Relaxed structures: amorphous Ge9Se72Te19

A learned potential made each cell by melting and quenching, and DFT then relaxed it at 0 K.

A cell of the glass, with its volume free (Ge9Se72Te19), relaxed in r2SCAN+rVV10:
100
Lattice="14.799 0 0 0 14.799 0 0 0 14.799" pbc="T T T"
Se 3.758 2.408 0.066
Se 9.204 14.33 0.128
Se 11.535 7.926 1.111
Se 1.408 6.99 1.199
Se 9.029 10.611 1.231
Te 10.633 12.58 1.291
Se 0.801 0.967 1.536
Se 14.218 5.807 1.496
Se 10.251 6.148 1.996
Te 9.181 2.948 2.106
Se 4.709 7.579 2.318
Se 3.621 13.456 2.303
Te 14.729 11.202 2.436
Te 5.338 5.132 2.498
Te 6.828 1.723 2.742
Se 4.574 11.354 2.722
Se 7.456 14.035 2.705
Se 3.229 3.719 2.812
Se 14.115 2.193 2.928
Ge 14.718 4.482 3.442
Se 1.015 9.338 3.781
Se 4.361 14.778 4.1
Ge 9.953 6.983 4.228
Se 14.518 13.029 4.167
Ge 3.195 10.194 4.307
Se 10.562 0.676 4.392
Se 7.901 8.186 4.469
Se 1.927 5.058 4.588
Se 4.471 8.197 4.595
Se 12.711 4.582 4.727
Se 9.424 11.675 4.704
Ge 8.705 13.968 4.754
Se 11.854 8.289 4.899
Te 2.05 0.872 5.188
Se 5.643 4.854 5.244
Se 9.437 5.147 5.635
Se 12.858 12.007 5.664
Ge 7.398 6.385 5.935
Se 0.777 6.582 6.515
Se 3.306 10.938 6.464
Te 5.671 12.752 6.566
Se 7.533 14.72 6.607
Se 13.515 0.391 6.708
Ge 13.38 5.665 6.742
Te 11.093 1.275 6.795
Se 0.111 2.231 6.847
Se 3.738 2.823 6.804
Se 11.907 7.529 7.142
Te 10.156 11.648 7.123
Se 2.384 14.214 7.272
Se 14.182 11.306 7.424
Se 5.376 4.291 7.883
Se 6.938 7.035 8.145
Se 8.928 9.51 8.078
Ge 3.406 1.195 8.494
Te 4.079 6.455 8.524
Se 13.233 4.155 8.597
Se 1.67 5.381 8.605
Se 6.347 11.779 8.835
Te 14.275 13.322 9.067
Se 9.46 5.692 9.382
Se 5.567 0.801 9.493
Se 2.663 10.938 9.517
Te 11.59 13.324 9.928
Se 11.654 1.106 10.129
Te 11.933 5.808 10.076
Te 10.21 9.819 10.248
Ge 5.204 13.356 10.175
Se 1.833 1.521 10.279
Se 2.801 13.119 10.336
Se 14.723 11.245 10.983
Te 2.107 3.913 11.086
Se 8.38 4.543 11.13
Se 3.949 9.649 11.084
Se 8.823 13.555 11.212
Se 0.03 6.73 11.342
Se 13.373 1.77 11.594
Se 4.632 3.851 11.657
Se 8.62 11.22 11.695
Se 7.358 8.122 11.865
Se 2.117 7.171 12.371
Se 5.702 13.002 12.511
Te 12.833 11.349 12.688
Se 4.649 1.788 12.785
Se 10.211 14.639 12.84
Ge 4.189 11.202 12.913
Te 8.607 6.223 13.06
Se 13.288 7.313 13.117
Se 5.388 7.877 13.165
Se 1.293 13.643 13.397
Se 12.634 1.892 13.834
Te 14.377 9.36 14.05
Se 11.437 3.924 14.057
Se 9.214 3.277 14.288
Se 2.486 5.799 14.252
Se 2.385 11.763 14.376
Se 1.388 2.371 14.521
Se 5.244 9.778 14.534
Te 13.857 13.452 14.478
Se 9.997 9.07 14.551

A cell of the glass, with its volume free (Ge9Se72Te19), relaxed in r2SCAN+rVV10:
100
Lattice="14.655 0 0 0 14.655 0 0 0 14.655" pbc="T T T"
Te 1.81 7.896 0.326
Se 5.292 2.898 0.354
Se 14.21 12.87 0.434
Se 12.83 6.468 0.71
Se 8.004 11.85 0.722
Te 2.013 11.807 0.783
Te 2.793 3.123 1.01
Se 7.468 8.263 1.311
Se 14.325 2.728 1.387
Te 3.701 6.18 1.547
Se 11.413 8.183 1.472
Te 2.872 0.246 1.575
Se 4.526 10.633 1.587
Se 13.017 9.929 1.76
Se 10.093 14.021 1.892
Te 11.826 3.016 2.106
Se 8.722 10.096 2.165
Te 6.338 13.15 2.15
Se 6.069 2.244 2.489
Se 14.383 6.293 2.527
Se 11.547 0.696 3.153
Ge 14.203 8.57 3.344
Se 1.073 0.086 3.363
Se 9.074 4.032 3.422
Se 10.225 6.09 3.366
Se 1.52 11.637 3.413
Se 8.214 14.505 3.409
Se 5.892 4.112 3.884
Se 1.735 9.335 3.872
Se 3.022 6.279 4.028
Se 5.999 8.957 3.98
Se 3.588 4.083 4.652
Se 7.013 7.129 5.082
Se 9.321 7.553 5.055
Se 12.842 7.895 5.142
Se 13.601 2.876 5.207
Se 8.625 12.163 5.241
Se 5.984 0.312 5.333
Te 2.177 0.824 5.56
Te 9.43 2.613 5.62
Se 4.903 10.117 5.752
Se 13.298 13.651 5.827
Se 3.584 13.518 6.171
Se 12.276 9.932 6.26
Se 12.661 1.122 6.536
Se 0.553 4.003 6.515
Se 1.746 11.862 6.615
Ge 7.333 13.61 6.629
Se 8.851 10.309 6.782
Te 7.654 4.297 6.887
Se 11.822 5.682 7.23
Se 2.891 7.995 7.336
Ge 6.583 10.328 7.425
Se 14.586 12.828 7.674
Se 8.684 0.577 7.825
Se 0.712 7.898 8.062
Ge 13.767 4.756 8.238
Se 4.337 4.216 8.388
Se 6.217 12.468 8.407
Se 12.278 9.419 8.531
Se 10.412 13.832 8.551
Se 5.588 2.241 8.769
Se 6.071 8.636 9.08
Se 10.131 8.569 9.111
Se 8.441 5.124 9.211
Ge 10.569 6.217 9.15
Se 3.827 9.192 9.213
Se 1.918 1.929 9.286
Se 12.915 2.886 9.432
Se 0.53 6.077 9.603
Ge 3.987 1.668 10.445
Se 9.689 2.469 10.493
Te 0.506 0.228 10.587
Te 4.844 5.364 10.63
Te 1.092 11.608 10.821
Te 10.838 0.228 10.924
Te 8.522 11.287 10.992
Se 0.283 9.158 11.086
Se 13.299 12.312 11.168
Se 4.082 14.041 11.191
Se 11.554 6.105 11.321
Ge 12.717 4.051 11.485
Se 7.69 2.522 11.814
Se 3.944 3.442 12.094
Te 7.901 13.697 12.15
Se 0.135 4.59 12.515
Se 8.24 6.246 12.699
Se 1.118 0.801 12.991
Te 9.75 9.844 13.024
Se 11.98 2.431 13.08
Se 3.352 8.526 13.11
Se 5.444 13.799 13.084
Se 6.006 6.8 13.247
Se 14.128 9.271 13.322
Ge 13.274 11.532 13.411
Ge 14.284 2.554 13.676
Se 8.387 2.468 14.014
Se 11.033 11.727 14.134
Te 5.697 9.401 14.298
Te 9.195 4.931 14.592

A cell of the glass, with its volume free (Ge9Se72Te19), relaxed in r2SCAN+rVV10:
100
Lattice="14.758 0 0 0 14.758 0 0 0 14.758" pbc="T T T"
Se 8.776 12.381 0.049
Se 10.417 5.081 0.093
Se 2.431 2.466 0.283
Ge 14.557 14.669 0.303
Se 5.794 0.816 0.466
Se 5.403 10.826 0.615
Se 6.645 4.156 0.687
Se 9.307 1.531 0.882
Ge 11.639 1.325 1.21
Se 12.506 13.886 1.231
Se 9.219 6.623 1.464
Se 0.959 1.38 1.773
Se 11.751 10.589 2.096
Se 4.322 14.656 2.105
Se 7.95 4.948 2.506
Se 0.439 5.834 2.641
Te 14.099 10.286 2.665
Se 8.479 0.575 2.869
Se 2.772 8.796 3.243
Se 7.502 8.659 3.372
Se 12.246 1.786 3.466
Te 2.85 6.143 3.47
Se 6.431 11.796 3.525
Se 2.393 12.314 3.648
Se 3.136 3.144 3.798
Te 11.728 4.257 3.889
Se 5.585 14.003 3.929
Se 0.1 12.323 4.195
Te 10.298 12.66 4.279
Se 13.809 8.367 4.393
Te 6.092 6.911 4.506
Se 9.046 1.968 4.637
Te 14.182 4.939 4.891
Te 9.798 8.853 4.889
Se 6.767 2.79 5.006
Ge 3.111 9.281 5.507
Se 3.375 11.668 5.683
Se 12.254 12.071 5.746
Te 2.161 2.794 6.024
Te 6.961 11.45 6.012
Se 8.734 13.297 6.174
Te 12.44 9.547 6.292
Se 5.033 8.21 6.47
Te 7.018 4.504 6.825
Se 4.088 1.221 6.909
Se 12.78 1.288 6.924
Se 1.359 9.418 7.151
Te 10.376 4.308 7.269
Se 2.975 4.849 7.284
Se 0.152 7.341 7.361
Te 8.992 7.979 7.365
Se 1.108 13.632 7.489
Te 13.095 3.741 7.777
Se 6.924 0.785 8.096
Ge 14.229 0.254 8.511
Ge 2.973 14.669 8.529
Se 10.19 0.499 8.816
Te 8.079 10.124 8.838
Se 6.784 2.974 9.008
Se 10.178 11.527 9.311
Se 4.569 13.17 9.423
Se 0.408 2.214 9.506
Se 9.809 5.135 9.649
Te 3.88 3.72 9.714
Se 8.114 14.436 9.739
Se 5.201 5.978 9.755
Te 14.27 6.9 9.78
Se 13.17 13.52 10.011
Te 11.899 8.438 10.136
Se 3.698 8.94 10.306
Se 2.244 1.062 10.518
Se 2.078 10.649 10.498
Se 11.634 0.445 10.642
Se 2.005 5.3 10.848
Se 3.203 12.528 11.239
Se 10.568 3.6 11.263
Se 6.706 11.339 11.673
Te 10.904 11.185 11.753
Ge 5.56 5.456 12.097
Se 0.598 4.08 12.238
Se 8.811 2.444 12.312
Se 4.966 3.207 12.275
Se 11.392 7.107 12.264
Se 7.831 6.098 12.353
Se 6.938 9.113 12.39
Ge 4.576 8.765 12.554
Se 9.888 13.295 12.942
Se 0.395 9.504 12.968
Se 13.861 1.022 13.068
Se 14.328 11.638 13.215
Se 5.465 14.272 13.31
Se 4.203 6.691 13.591
Ge 8.413 4.303 13.794
Ge 6.593 12.249 13.868
Se 11.851 8.54 14.098
Se 3.534 10.318 14.059
Se 12.619 2.673 14.232
Se 1.325 4.446 14.446
Se 14.085 8.113 14.623
Se 1.206 12.839 14.566

A cell of the glass, with its volume free (Ge9Se72Te19), relaxed in r2SCAN+rVV10:
100
Lattice="14.6996 0 0 0 14.6996 0 0 0 14.6996" pbc="T T T"
Se 5.419 6.291 0.211
Te 4.371 14.453 0.159
Se 3.288 3.311 0.323
Se 1.37 4.757 0.335
Te 10.533 12.419 0.265
Se 14.048 14.464 0.597
Se 8.347 13.64 0.656
Te 9.545 1.991 0.937
Se 13.685 6.884 0.963
Se 3.677 10.564 1.045
Se 7.079 2.839 1.193
Se 0.988 12.836 1.216
Se 9.633 5.846 1.339
Se 3.518 6.935 1.396
Ge 13.946 9.175 1.546
Se 13.093 3.14 1.718
Te 12.103 13.811 2.099
Se 2.808 14.1 2.109
Se 7.129 12.541 2.439
Se 8.717 9.162 2.493
Se 12.014 9.804 2.821
Se 0.128 2.123 2.931
Se 6.579 8.326 2.875
Se 1.036 9.416 2.964
Se 11.005 5.968 3.224
Te 4.947 10.301 3.287
Se 6.623 2.985 3.441
Se 3.873 5.826 3.428
Se 10.173 2.202 3.671
Se 1.469 3.954 3.713
Se 7.423 5.079 4.141
Se 6.959 13.947 4.293
Ge 9.701 4.366 4.421
Te 14.53 11.851 4.364
Se 10.278 11.989 4.617
Se 14.132 6.973 4.662
Ge 9.213 9.85 4.747
Se 2.555 12.031 4.842
Ge 12.617 8.811 4.926
Te 3.557 7.802 5.256
Ge 8.617 13.145 5.848
Se 13.429 13.925 5.78
Se 0.405 0.757 5.88
Se 3.69 2.083 5.991
Se 10.563 8.361 6.036
Se 7.165 9.986 5.96
Se 13.645 10.482 6.324
Te 1.856 3.948 6.366
Se 12.507 3.701 6.466
Se 10.303 4.436 6.755
Se 3.814 5.811 6.767
Se 9.635 0.303 6.909
Te 13.876 5.818 6.926
Te 3.667 11.684 7.052
Se 7.3 3.136 7.385
Se 7.854 11.653 7.566
Se 3.469 9.278 7.706
Ge 5.175 2.156 7.855
Se 6.61 6.798 7.991
Te 1.752 14.407 8.039
Se 5.752 14.569 8.022
Se 0.612 8.752 8.571
Se 0.167 12.759 8.791
Ge 6.585 4.641 9.056
Te 12.888 8.31 9.149
Te 8.836 14.313 9.246
Se 4.479 3.605 9.63
Se 5.897 8.286 9.683
Se 1.686 1.653 9.9
Se 1.971 7.146 9.878
Se 11.224 2.646 10.098
Se 9.699 7.924 10.139
Se 10.729 12.789 10.051
Se 14.251 4.31 10.244
Te 4.444 13.712 10.202
Se 11.883 4.844 10.349
Se 8.263 4.433 10.714
Te 12.786 14.217 10.813
Se 12.66 10.133 11.011
Ge 7.617 7.9 11.279
Se 1.275 11.091 11.25
Se 0.611 6.088 11.384
Se 0.93 0.515 11.792
Ge 10.55 9.432 11.773
Se 8.903 11.184 11.889
Te 6.53 13.792 11.978
Se 11.763 1.469 12.127
Se 7.377 5.813 12.413
Te 2.416 13.184 12.508
Se 6.404 1.588 12.62
Se 7.365 9.603 12.935
Se 8.733 1.6 12.956
Te 1.194 9.527 13.207
Se 4.567 4.495 13.514
Te 12.392 6.784 13.458
Se 10.42 8.322 13.902
Se 14.269 3.41 14.346
Se 13.832 10.613 14.349
Se 4.99 11.901 14.356
Se 10.643 4.254 14.67

A cell of the glass, with its volume free (Ge9Se72Te19), relaxed in r2SCAN+rVV10:
100
Lattice="14.6931 0 0 0 14.6931 0 0 0 14.6931" pbc="T T T"
Te 6.405 5.985 0.065
Se 11.761 7.898 0.086
Se 3.365 3.385 0.212
Se 1.965 8.543 0.218
Se 1.759 10.892 0.216
Se 9.961 14.288 0.185
Te 9.127 5.803 0.328
Se 1.472 14.463 0.529
Se 9.676 9.241 0.612
Te 7.28 11.188 0.623
Te 9.155 3.011 0.795
Ge 2.129 1.836 1.494
Se 11.514 3.184 1.943
Se 8.892 13.289 2.047
Se 12.667 14.205 1.981
Se 14.154 6.072 2.2
Ge 12.776 8.013 2.203
Se 13.87 10.123 2.213
Se 2.976 7.954 2.251
Se 5.308 11.427 2.348
Se 0.231 2.883 2.437
Ge 9.296 8.737 2.949
Se 3.906 1.67 3.081
Se 11.473 1.186 3.155
Se 7.16 7.611 3.203
Se 14.622 13.87 3.35
Te 10.798 12.069 3.377
Ge 1.231 6.892 3.531
Se 7.757 5.38 3.58
Se 5.464 13.202 3.835
Se 11.141 7.579 3.883
Se 8.839 10.644 4.267
Se 2.108 11.529 4.271
Ge 0.097 10.279 4.409
Ge 1.132 3.249 4.603
Se 2.419 5.236 4.775
Se 2.642 1.457 5.046
Se 8.502 1.913 5.311
Se 0.417 8.156 5.38
Te 3.72 9.961 5.589
Se 6.694 5.099 5.716
Se 13.101 11.253 5.816
Te 13.929 13.679 5.795
Te 5.519 11.991 6.117
Se 14.116 2.806 6.169
Se 9.586 13.204 6.237
Se 10.331 0.658 6.293
Ge 8.479 3.847 6.661
Se 10.594 4.981 6.66
Te 8.631 7.588 6.975
Se 6.197 8.555 7.226
Te 5.552 0.78 7.459
Se 10.096 9.522 7.509
Se 4.066 2.84 7.739
Te 13.897 4.935 7.684
Se 3.819 13.759 8.341
Te 8.29 12.845 8.58
Se 13.153 7.987 8.816
Se 8.163 3.66 9.01
Ge 10.439 4.392 9.016
Se 1.258 5.21 9.021
Te 0.953 8.415 9.014
Se 0.872 11.019 9.006
Se 14.039 14.405 9.006
Se 6.593 9.943 9.058
Se 8.344 0.539 9.194
Se 12.05 2.642 9.168
Se 11.803 11.996 9.186
Se 5.677 5.71 9.254
Se 3.983 7.29 9.713
Te 0.979 1.398 9.857
Se 4.626 3.683 9.886
Te 10.224 9.732 10.212
Se 10.602 0.948 10.295
Se 3.057 14.655 10.366
Se 8.921 7.394 10.668
Se 10.7 5.886 10.846
Se 12.472 8.731 10.986
Te 13.009 12.918 11.142
Te 5.547 8.863 11.215
Se 0.543 11.465 11.273
Se 3.414 10.288 11.486
Se 13.75 4.619 11.614
Se 5.763 12.999 11.559
Se 7.23 11.221 11.764
Se 7.721 1.248 12.352
Se 2.412 5.98 12.622
Te 10.12 2.235 12.714
Se 6.215 4.598 12.661
Se 2.312 3.7 12.798
Te 14.55 6.655 12.82
Se 0.914 0.565 12.989
Se 11.834 11.377 13.145
Se 9.906 12.703 13.112
Se 13.317 1.236 13.166
Se 4.648 13.3 13.626
Se 13.209 3.501 13.709
Ge 3.817 11.07 13.72
Se 6.407 2.46 13.796
Se 5.372 9.494 14.614

A cell of the glass, with its volume free (Ge9Se72Te19), relaxed in r2SCAN+rVV10:
100
Lattice="14.6607 0 0 0 14.6607 0 0 0 14.6607" pbc="T T T"
Se 13.929 11.285 0.048
Se 2.408 13.35 0.349
Se 10.38 4.402 0.493
Se 6.511 5.196 0.487
Se 9.801 11.091 0.849
Se 11.041 9.1 0.882
Se 4.401 1.973 1.028
Se 13.034 13.314 0.952
Se 13.188 9.801 1.68
Se 6.607 10.387 1.713
Te 4.036 10.337 2.083
Se 2.004 4.666 2.186
Se 11.619 5.384 2.202
Se 0.509 6.493 2.413
Se 10.319 0.364 2.552
Te 7.827 8.175 2.665
Se 6.055 4.717 2.806
Se 4.19 7.892 2.861
Se 13.119 2.474 3.072
Se 13.935 13.222 3.096
Se 1.199 10.177 3.305
Se 8.327 14.062 3.271
Te 8.327 3.708 3.392
Ge 1.932 8.004 3.611
Te 9.788 6.167 3.914
Se 4.591 11.984 4.073
Se 11.826 12.496 4.101
Se 3.764 2.023 4.15
Se 11.107 2.016 4.188
Se 2.701 13.276 4.301
Ge 2.451 3.989 4.434
Se 14.655 1.358 4.46
Se 11.59 8.55 4.683
Te 8.635 11.95 4.684
Se 6.934 2.162 5.309
Te 13.564 7.139 5.422
Te 7.414 8.005 5.416
Se 3.762 5.559 5.662
Se 0.645 3.229 5.806
Te 0.987 12.003 5.782
Se 1.923 7.095 5.864
Te 12.219 10.871 6.016
Se 8.841 1.193 6.281
Se 5.445 0.306 6.517
Se 3.398 1.528 6.455
Te 6.904 5.272 6.842
Se 12.204 3.682 7.057
Te 3.904 9.239 7.14
Se 9.992 4.646 7.271
Te 8.916 12.742 7.385
Te 12.437 13.56 7.551
Te 0.575 13.904 7.873
Se 13.313 7.126 8.024
Ge 8.984 2.705 8.199
Te 10.593 8.791 8.2
Se 8.525 10.375 8.191
Se 13.599 4.833 8.543
Se 1.805 9.812 8.503
Se 6.469 7.147 8.595
Se 5.433 10.707 8.63
Se 6.815 3.27 8.835
Te 3.777 12.683 8.878
Te 5.406 0.206 9.099
Se 10.569 1.693 9.698
Se 2.335 6.27 9.82
Se 11.843 12.955 9.974
Se 8.252 6.944 10.08
Se 12.985 10.93 10.381
Ge 2.369 8.575 10.459
Se 11.292 9.321 10.593
Se 0.153 2.819 10.89
Te 4.319 5.067 10.851
Se 4.493 9.254 11.37
Se 11.256 4.622 11.498
Se 1.584 12.522 11.462
Se 9.303 1.171 11.608
Se 3.362 0.931 11.988
Se 6.759 13.047 12.006
Se 6.174 2.707 12.065
Se 0.77 8.992 12.183
Se 14.519 13.764 12.311
Se 8.472 3.258 12.374
Te 7.051 6.623 12.396
Ge 1.021 1.217 12.473
Ge 13.209 3.66 12.476
Se 7.703 10.976 12.459
Se 3.187 4.498 13.139
Se 9.849 11.622 13.23
Se 9.211 7.73 13.255
Ge 10.84 5.996 13.439
Se 1.99 7.385 13.424
Se 2.839 11.717 13.421
Se 4.088 8.437 13.636
Se 12.89 7.137 13.716
Se 12.82 1.753 13.895
Ge 4.058 0.165 14.134
Ge 5.156 3.553 14.069
Se 14.16 5.182 14.087
Se 6.302 14.029 14.112
Se 0.389 2.043 14.635
